Relaxed structures: Fm-3m Al(111) on R-3m KPrS2(0001)

9 cells of Al(111) on 4 of KPrS2(0001), with [1-10] along [2-1-10]; the film is strained by −0.3% and −0.3% in the plane and +0.4% along its normal. The learned potential PET-MAD placed the film on the substrate, for up to three pairs of terminations. DFT then relaxed up to 6 Å on each side of the interface, with the rest of the substrate held and the rest of the film rigid, and the same atoms of each slab alone.

The interface (Al54K12Pr12S24), relaxed in r2SCAN+rVV10:
102
Lattice="4.2073 7.2872 0 -8.4145 0 0 0 0 50.4" pbc="T T F"
K -2.107 3.674 7.145
K 2.101 3.674 7.145
S -4.21 2.463 8.908
S -0.003 2.463 8.908
S -2.106 6.048 8.974
S 2.102 6.048 8.974
Pr -6.314 1.196 10.468
Pr -2.107 1.196 10.468
Pr -4.213 4.875 10.551
Pr -0.006 4.875 10.551
S -4.209 0.03 12.08
S -0.002 0.03 12.08
S -6.313 3.614 12.085
S -2.105 3.614 12.085
K -4.207 2.429 14.151
K 0 2.429 14.151
K -2.104 6.073 14.151
K 2.104 6.073 14.151
S -6.311 1.214 16.253
S -2.104 1.214 16.253
S -4.207 4.858 16.253
S 0 4.858 16.253
Pr -4.207 0 17.8
Pr 0 0 17.8
Pr -2.104 3.644 17.8
Pr 2.104 3.644 17.8
S -4.207 2.429 19.348
S 0 2.429 19.348
S -2.104 6.073 19.348
S 2.104 6.073 19.348
K -6.311 1.214 21.45
K -2.104 1.214 21.45
K -4.207 4.858 21.45
K 0 4.858 21.45
S -2.103 3.671 23.519
S 2.102 3.671 23.518
S -4.208 7.264 23.533
S -0.002 7.263 23.531
Pr -4.208 2.413 25.046
Pr -0.001 2.414 25.049
Pr -2.104 6.1 25.127
Pr 2.102 6.1 25.126
S -6.311 1.246 26.587
S -2.106 1.246 26.587
S -4.209 4.835 26.627
S 0 4.835 26.636
K -6.305 3.623 28.436
K -2.108 3.624 28.437
Al -5.561 0.318 31.681
Al -2.757 0.319 31.682
Al 0.049 0.317 31.698
Al -4.16 2.751 31.729
Al 0.049 5.175 31.703
Al 2.856 5.184 31.738
Al -1.349 2.74 31.784
Al 1.445 2.74 31.789
Al -2.756 5.183 31.757
Al -6.987 1.105 34.076
Al -4.184 1.111 34.062
Al -1.381 1.105 34.075
Al -5.58 3.547 34.085
Al -2.783 3.544 34.087
Al 0.025 3.549 34.09
Al -4.183 5.975 34.077
Al -1.373 5.975 34.071
Al 1.426 5.974 34.066
Al -5.628 1.899 36.371
Al -2.823 1.899 36.371
Al -0.018 1.899 36.371
Al -4.225 4.328 36.371
Al -1.42 4.328 36.371
Al 1.385 4.328 36.371
Al -2.823 6.757 36.371
Al -0.018 6.757 36.371
Al 2.787 6.757 36.371
Al -5.628 0.279 38.677
Al -2.823 0.279 38.677
Al -0.018 0.279 38.677
Al -4.225 2.708 38.677
Al -1.42 2.708 38.677
Al 1.385 2.708 38.677
Al -2.823 5.137 38.677
Al -0.018 5.137 38.677
Al 2.787 5.137 38.677
Al -7.027 1.088 40.978
Al -4.222 1.088 40.978
Al -1.417 1.088 40.978
Al -5.624 3.517 40.978
Al -2.82 3.517 40.978
Al -0.015 3.517 40.978
Al -4.222 5.946 40.978
Al -1.417 5.946 40.978
Al 1.388 5.946 40.978
Al -5.626 1.901 43.301
Al -2.821 1.901 43.301
Al -0.016 1.901 43.301
Al -4.223 4.33 43.301
Al -1.418 4.33 43.301
Al 1.386 4.33 43.301
Al -2.821 6.759 43.301
Al -0.016 6.759 43.301
Al 2.789 6.759 43.301

The strained slab of Fm-3m Al(111) alone (Al54), relaxed in r2SCAN+rVV10:
54
Lattice="4.2073 7.2872 0 -8.4145 0 0 0 0 25.6" pbc="T T F"
Al -5.545 0.336 7
Al -2.74 0.336 7
Al 0.065 0.336 7
Al -4.143 2.765 7
Al -1.338 2.765 7
Al 1.467 2.765 7
Al -2.74 5.194 7
Al 0.065 5.194 7
Al 2.87 5.194 7
Al -6.958 1.141 9.349
Al -4.153 1.141 9.349
Al -1.348 1.141 9.349
Al -5.556 3.57 9.349
Al -2.751 3.57 9.349
Al 0.054 3.57 9.349
Al -4.153 5.999 9.349
Al -1.348 5.999 9.349
Al 1.457 5.999 9.349
Al -5.575 1.941 11.646
Al -2.771 1.941 11.646
Al 0.034 1.941 11.646
Al -4.173 4.37 11.646
Al -1.368 4.37 11.646
Al 1.437 4.37 11.646
Al -2.771 6.799 11.646
Al 0.034 6.799 11.646
Al 2.839 6.799 11.646
Al -5.575 0.322 13.952
Al -2.771 0.322 13.952
Al 0.034 0.322 13.952
Al -4.173 2.751 13.952
Al -1.368 2.751 13.952
Al 1.437 2.751 13.952
Al -2.771 5.18 13.952
Al 0.034 5.18 13.952
Al 2.839 5.18 13.952
Al -6.975 1.131 16.253
Al -4.17 1.131 16.253
Al -1.365 1.131 16.253
Al -5.572 3.56 16.253
Al -2.767 3.56 16.253
Al 0.037 3.56 16.253
Al -4.17 5.989 16.253
Al -1.365 5.989 16.253
Al 1.44 5.989 16.253
Al -5.574 1.943 18.576
Al -2.769 1.943 18.576
Al 0.036 1.943 18.576
Al -4.171 4.372 18.576
Al -1.366 4.372 18.576
Al 1.439 4.372 18.576
Al -2.769 6.801 18.576
Al 0.036 6.801 18.576
Al 2.841 6.801 18.576
